Relaxed structures from a DFT study of a free-standing 1.2 nm diameter [100] nanowire of PtAl (P213); 38 atoms per repeat

They can include metastable forms, forms that only their symmetry keeps from distorting, and reference structures, such as a clean host or a free molecule. Many lattices were held, and may come from another functional.

A wire (19 Al and 19 Pt atoms), relaxed in PBEsol:
38
Lattice="4.8774 0 0 0 22.8 0 0 -11.4 19.7454" pbc="T F F"
Al 1.747 3.423 4.819
Pt 0.802 5.804 4.76
Al 1.722 8.141 4.752
Al 3.24 5.852 5.36
Pt 4.138 8.189 5.504
Pt 4.161 3.448 5.573
Al 0.664 1.896 7.066
Pt 1.707 4.427 7.133
Al 0.756 6.808 7.058
Pt 1.73 9.126 7.056
Al 4.161 9.339 7.731
Pt 3.098 1.956 7.889
Al 4.124 4.312 7.928
Pt 3.233 6.737 7.944
Pt 0.69 1.101 9.434
Al 1.687 3.393 9.442
Al 1.66 8.215 9.428
Pt 0.724 5.855 9.459
Pt 0.602 10.435 9.514
Al 3.049 10.619 10.142
Al 3.095 1.017 10.265
Pt 4.133 3.45 10.342
Al 3.149 5.791 10.29
Pt 4.068 8.166 10.379
Pt 1.644 4.311 11.801
Al 0.763 1.738 11.883
Al 0.741 6.759 11.887
Pt 1.693 9.193 11.876
Pt 3.175 2.002 12.609
Al 4.151 4.357 12.696
Pt 3.154 6.683 12.657
Al 4.145 9.218 12.732
Al 1.724 3.341 14.277
Pt 0.92 5.825 14.274
Al 1.723 8.336 14.275
Pt 4.15 3.489 14.931
Pt 4.175 8.09 14.906
Al 3.297 5.762 15.091

A wire (19 Al and 19 Pt atoms), relaxed in r2SCAN:
38
Lattice="4.8774 0 0 0 22.8 0 0 -11.4 19.7454" pbc="T F F"
Pt 0.818 5.813 4.729
Al 1.734 8.141 4.732
Al 1.745 3.429 4.809
Al 3.25 5.857 5.367
Pt 4.145 8.201 5.474
Pt 4.153 3.448 5.553
Al 0.756 6.808 7.039
Pt 1.719 9.127 7.028
Al 0.657 1.906 7.072
Pt 1.688 4.414 7.128
Al 4.153 9.336 7.717
Pt 3.096 1.932 7.888
Al 4.11 4.307 7.926
Pt 3.235 6.734 7.934
Pt 0.695 1.085 9.44
Al 1.68 3.388 9.439
Al 1.657 8.241 9.42
Pt 0.738 5.874 9.458
Pt 0.592 10.464 9.485
Al 3.043 10.609 10.142
Al 3.096 1.019 10.271
Pt 4.121 3.453 10.34
Al 3.158 5.796 10.291
Pt 4.065 8.183 10.381
Pt 1.645 4.303 11.808
Al 0.77 1.735 11.879
Al 0.765 6.762 11.887
Pt 1.677 9.209 11.897
Pt 3.183 1.969 12.626
Al 4.164 4.33 12.715
Pt 3.187 6.66 12.667
Al 4.133 9.185 12.765
Al 1.72 3.342 14.271
Pt 0.928 5.838 14.293
Al 1.717 8.335 14.278
Pt 4.14 3.493 14.963
Pt 4.16 8.105 14.957
Al 3.302 5.769 15.096
